Relaxed surfaces of SrRh2B2 (I4/mmm)

Miller indices refer to the conventional cell with roughly a = 3.9 Å, c = 10.5 Å. A slab's termination, or an adsorbate's site, needn't be the most stable one. Unless it was free, the lattice is the bulk crystal's, which may come from another functional.

A (001) slab (12 B, 12 Rh and 6 Sr atoms), relaxed in r2SCAN:
30
Lattice="5.4994 0 0 0 5.4994 0 0 0 31.2914" pbc="T T F"
Sr 0 0 7.946
B 2.75 0 9.595
B 0 2.75 9.589
Rh 1.384 1.384 10.331
Rh 4.116 1.384 10.331
Rh 1.384 4.115 10.331
Rh 4.116 4.115 10.331
B 0 0 11.104
B 2.75 2.75 11.169
Sr 2.75 0 12.992
Sr 0 2.75 12.992
B 0 0 14.843
B 2.75 2.75 14.854
Rh 1.374 1.375 15.646
Rh 4.125 1.375 15.646
Rh 1.374 4.125 15.646
Rh 4.125 4.125 15.646
B 2.75 0 16.437
B 0 2.75 16.449
Sr 0 0 18.3
Sr 2.75 2.75 18.299
B 2.75 0 20.122
B 0 2.75 20.187
Rh 1.384 1.366 20.96
Rh 4.116 1.366 20.96
Rh 1.384 4.134 20.96
Rh 4.116 4.134 20.96
B 0 0 21.702
B 2.75 2.75 21.697
Sr 0 2.75 23.345

A (001) slab (6 B, 6 Rh and 3 Sr atoms), relaxed in r2SCAN with the first 5 atoms held:
15
Lattice="3.8886 0 0 0 3.8886 0 0 0 29.4387" pbc="T T F"
Sr 1.944 1.944 12.997
B 0 0 14.85
Rh 1.944 0 15.646
Rh 0 1.944 15.646
B 1.944 1.944 16.442
Sr 0 0 7.826
B 1.944 1.944 9.484
Rh 1.944 0 10.354
Rh 0 1.944 10.354
B 0 0 11.156
Sr 0 0 18.309
B 1.944 1.944 20.177
Rh 1.944 0 20.937
Rh 0 1.944 20.937
B 0 0 21.602
